Relaxed structures from a DFT study of the gas-phase oxidative addition Co(CO)2(NO) + SiH2Cl2 → CoH(SiHCl2)(CO)2(NO)

They can include metastable forms and fragments. Learned potentials proposed many of the starting structures.

A free molecule (2 C, 2 Cl, 1 Co, 2 H, 1 N, 3 O and 1 Si atoms, singlet), relaxed in ωB97X-D3(BJ):
12
pbc="F F F"
Co -0.599 -0.267 0.318
C -1.049 1.463 -0.133
O -1.322 2.539 -0.362
C -2.136 -1.167 -0.179
O -3.06 -1.743 -0.495
Cl 2.271 1.528 0.623
Si 1.472 0.062 -0.595
H 2.445 -1.042 -0.522
Cl 1.545 0.864 -2.486
H 0.085 -0.867 -0.933
N -0.052 -0.593 1.862
O 0.398 -0.778 2.903

The reactants' complex (2 C, 2 Cl, 1 Co, 2 H, 1 N, 3 O and 1 Si atoms, singlet), relaxed in ωB97X-D3(BJ):
12
pbc="F F F"
Co -0.991 -0.175 0.358
C -2.049 1.22 0.969
O -2.698 2.04 1.416
C -2.15 -1.251 -0.61
O -2.863 -1.961 -1.141
N 0.155 -0.894 1.41
O 0.927 -1.395 2.14
Cl 0.134 0.976 -1.519
Si 1.975 0.386 -0.76
H 2.145 1.014 0.556
H 2.027 -1.081 -0.785
Cl 3.387 1.121 -2.033
